Relaxed crystal structures

ZnSO4·H2O (C2/c), relaxed in r2SCAN:
{"group": "C2/c", "cell": {"a": 6.818, "b": 7.719, "c": 7.496, "beta": 116.1}, "sites": [["Zn", "4c", 0.25, 0.25, 0], ["H", "8f", 0.0879, 0.0419, 0.7056], ["S", "4e", 0, 0.4104, 0.25], ["O", "4e", 0, 0.8834, 0.25], ["O", "8f", 0.0178, 0.3019, 0.0967], ["O", "8f", 0.1976, 0.4771, 0.8408]]}

NaHSO4·H2O (Cc), relaxed in r2SCAN:
{"group": "Cc", "cell": {"a": 7.233, "b": 8.19, "c": 8.741, "beta": 122.98}, "sites": [["Na", "4a", 0.25, 0.2472, 0], ["S", "4a", -0.0242, 0.4202, 0.2621], ["O", "4a", -0.0621, 0.3135, 0.0953], ["O", "4a", 0.0061, 0.3055, 0.4027], ["O", "4a", 0.1742, 0.5129, 0.3182], ["O", "4a", -0.2183, 0.5232, 0.1911], ["O", "4a", 0.4806, 0.4018, 0.2546], ["H", "4a", -0.2145, 0.2693, 0.0278], ["H", "4a", 0.3899, 0.4669, 0.2821], ["H", "4a", 0.5653, 0.4755, 0.2282]]}

NaSc2O4H (P-3m1), relaxed in r2SCAN:
{"group": "P-3m1", "cell": {"a": 3.182, "c": 9.874}, "sites": [["Na", "1a", 0, 0, 0], ["Sc", "2d", "1/3", "2/3", 0.2728], ["O", "2c", 0, 0, 0.3779], ["O", "2d", "1/3", "2/3", 0.8387], ["H", "1b", 0, 0, 0.5]]}

NaSc2O4H (P21/m), relaxed in r2SCAN:
{"group": "P2_1/m", "cell": {"a": 5.521, "b": 3.185, "c": 10.026, "beta": 90.09}, "sites": [["Na", "2e", 0.2539, 0.25, 0.0008], ["Sc", "2e", 0.5905, 0.25, 0.2711], ["Sc", "2e", 0.9217, 0.25, 0.7343], ["O", "2e", 0.2496, 0.25, 0.3757], ["O", "2e", 0.2463, 0.25, 0.6331], ["O", "2e", 0.5864, 0.25, 0.84], ["O", "2e", 0.9207, 0.25, 0.1576], ["H", "2e", 0.246, 0.25, 0.4769]]}

NaCo2O3(OH) (P21/m), relaxed in r2SCAN:
{"group": "P2_1/m", "cell": {"a": 4.966, "b": 2.865, "c": 9.539, "beta": 90.06}, "sites": [["Na", "2e", 0.2515, 0.25, 0.0004], ["Co", "2e", 0.5867, 0.25, 0.2721], ["Co", "2e", 0.9188, 0.25, 0.7284], ["O", "2e", 0.25, 0.25, 0.3709], ["O", "2e", 0.2483, 0.25, 0.6296], ["O", "2e", 0.5832, 0.25, 0.8323], ["O", "2e", 0.9171, 0.25, 0.1678], ["H", "2e", 0.2481, 0.25, 0.4821]]}

NaCo2O3(OH) (P-3m1), no spin, relaxed in r2SCAN:
{"group": "P-3m1", "cell": {"a": 2.865, "c": 18.943}, "sites": [["Co", "1a", 0, 0, 0], ["O", "2d", "2/3", "1/3", 0.05], ["H", "2d", "2/3", "1/3", 0.1133], ["O", "2d", "2/3", "1/3", 0.1766], ["Co", "2d", "1/3", "2/3", 0.2264], ["O", "2c", 0, 0, 0.2789], ["Na", "2d", "2/3", "1/3", 0.3633], ["O", "2d", "1/3", "2/3", 0.4478], ["Co", "1b", 0, 0, 0.5]]}

NaHP2O6 (Cc), relaxed in r2SCAN:
{"group": "Cc", "cell": {"a": 10.863, "b": 10.359, "c": 4.745, "beta": 78.99}, "sites": [["Na", "4a", 0, 0.1194, 0.25], ["P", "4a", 0.2659, 0.0748, 0.7421], ["P", "4a", 0.7344, 0.0768, 0.7581], ["O", "4a", 0.1284, 0.0698, 0.8069], ["O", "4a", 0.8726, 0.0719, 0.6938], ["O", "4a", 0.3248, 0.2034, 0.7996], ["O", "4a", 0.6754, 0.2037, 0.6991], ["O", "4a", 0.3265, 0.0337, 0.424], ["O", "4a", 0.6759, 0.0344, 0.078], ["H", "4a", 0.2561, 0.2482, 0.9846]]}

NaHP2O6 (C2), relaxed in r2SCAN:
{"group": "C2", "cell": {"a": 10.846, "b": 10.37, "c": 4.737, "beta": 78.47}, "sites": [["Na", "2a", 0, 0.1194, 0], ["Na", "2b", 0, 0.8784, 0.5], ["P", "4c", 0.2663, 0.0609, 0.4817], ["P", "4c", 0.2696, 0.9079, 0.9839], ["O", "4c", 0.1282, 0.0612, 0.5541], ["O", "4c", 0.1309, 0.9143, 0.0518], ["O", "4c", 0.3279, 0.1913, 0.5343], ["O", "4c", 0.3317, 0.7846, 0.0383], ["O", "4c", 0.3266, 0.0231, 0.1624], ["O", "4c", 0.3268, 0.9548, 0.6613], ["H", "4c", 0.267, 0.2326, 0.7057]]}

(H3O)Na3(SO4)2·H2O (P1), relaxed in r2SCAN:
{"group": "P1", "cell": {"a": 5.564, "b": 5.233, "c": 8.364, "alpha": 81.51, "beta": 95.57, "gamma": 115.77}, "sites": [["Na", "1a", 0, 0, 0], ["Na", "1a", 0.3268, 0.7278, 0.8357], ["Na", "1a", 0.669, 0.2849, 0.1439], ["S", "1a", 0.3249, 0.6006, 0.2185], ["S", "1a", 0.6783, 0.4085, 0.7835], ["O", "1a", 0.382, 0.6518, 0.3924], ["O", "1a", 0.6652, 0.3465, 0.6141], ["O", "1a", 0.2762, 0.3053, 0.202], ["O", "1a", 0.56, 0.8031, 0.1233], ["O", "1a", 0.0891, 0.652, 0.1604], ["O", "1a", 0.7196, 0.7059, 0.7869], ["O", "1a", 0.4242, 0.2111, 0.8626], ["O", "1a", 0.9016, 0.3627, 0.8738], ["O", "1a", 0.1876, 0.9201, 0.559], ["O", "1a", 0.82, 0.0573, 0.4562], ["H", "1a", 0.222, 0.8166, 0.4816], ["H", "1a", 0.3505, 0.1005, 0.5631], ["H", "1a", 0.783, 0.1631, 0.5344], ["H", "1a", 0.6481, 0.8769, 0.4364], ["H", "1a", 0.9753, 0.9971, 0.5015]]}

Na3(HSO4)(SO4)·2H2O (P1), relaxed in r2SCAN:
{"group": "P1", "cell": {"a": 5.914, "b": 5.085, "c": 8.026, "alpha": 81.45, "beta": 100.67, "gamma": 107.16}, "sites": [["Na", "1a", 0, 0, 0], ["Na", "1a", 0.3856, 0.7811, 0.8105], ["Na", "1a", 0.601, 0.2323, 0.169], ["S", "1a", 0.2098, 0.5783, 0.2153], ["S", "1a", 0.7911, 0.4292, 0.7763], ["O", "1a", 0.3075, 0.6374, 0.3946], ["O", "1a", 0.6844, 0.3911, 0.5871], ["O", "1a", 0.2396, 0.3083, 0.1906], ["O", "1a", 0.3431, 0.7998, 0.0969], ["O", "1a", 0.955, 0.5754, 0.1792], ["O", "1a", 0.7585, 0.6936, 0.8006], ["O", "1a", 0.6529, 0.1991, 0.8832], ["O", "1a", 0.0402, 0.4223, 0.8007], ["O", "1a", 0.1885, 0.9904, 0.5572], ["O", "1a", 0.7391, 0.0208, 0.4375], ["H", "1a", 0.2178, 0.8742, 0.4798], ["H", "1a", 0.2663, 0.1794, 0.5173], ["H", "1a", 0.716, 0.2283, 0.5387], ["H", "1a", 0.613, 0.8452, 0.4419], ["H", "1a", 0.8953, 0.9838, 0.4833]]}

NaRh2O3(OH) (P21/m), no spin, relaxed in r2SCAN:
{"group": "P2_1/m", "cell": {"a": 5.403, "b": 3.118, "c": 9.491, "beta": 90.03}, "sites": [["Na", "2e", 0.252, 0.25, 0.0005], ["Rh", "2e", 0.5857, 0.25, 0.2692], ["Rh", "2e", 0.9184, 0.25, 0.7313], ["O", "2e", 0.25, 0.25, 0.3715], ["O", "2e", 0.249, 0.25, 0.6289], ["O", "2e", 0.5832, 0.25, 0.8392], ["O", "2e", 0.9168, 0.25, 0.161], ["H", "2e", 0.2488, 0.25, 0.485]]}

NaRh2O3(OH) (P21/m), relaxed in r2SCAN:
{"group": "P2_1/m", "cell": {"a": 5.403, "b": 3.118, "c": 9.491, "beta": 90.03}, "sites": [["Na", "2e", 0.252, 0.25, 0.0005], ["Rh", "2e", 0.5857, 0.25, 0.2692], ["Rh", "2e", 0.9184, 0.25, 0.7313], ["O", "2e", 0.25, 0.25, 0.3715], ["O", "2e", 0.249, 0.25, 0.6289], ["O", "2e", 0.5832, 0.25, 0.8392], ["O", "2e", 0.9168, 0.25, 0.161], ["H", "2e", 0.2488, 0.25, 0.485]]}

NaRh2O3(OH) (P-3m1), relaxed in PBEsol:
{"group": "P-3m1", "cell": {"a": 3.118, "c": 9.385}, "sites": [["Na", "1a", 0, 0, 0], ["Rh", "2d", "1/3", "2/3", 0.2706], ["O", "2c", 0, 0, 0.3718], ["O", "2d", "1/3", "2/3", 0.8359], ["H", "1b", 0, 0, 0.5]]}
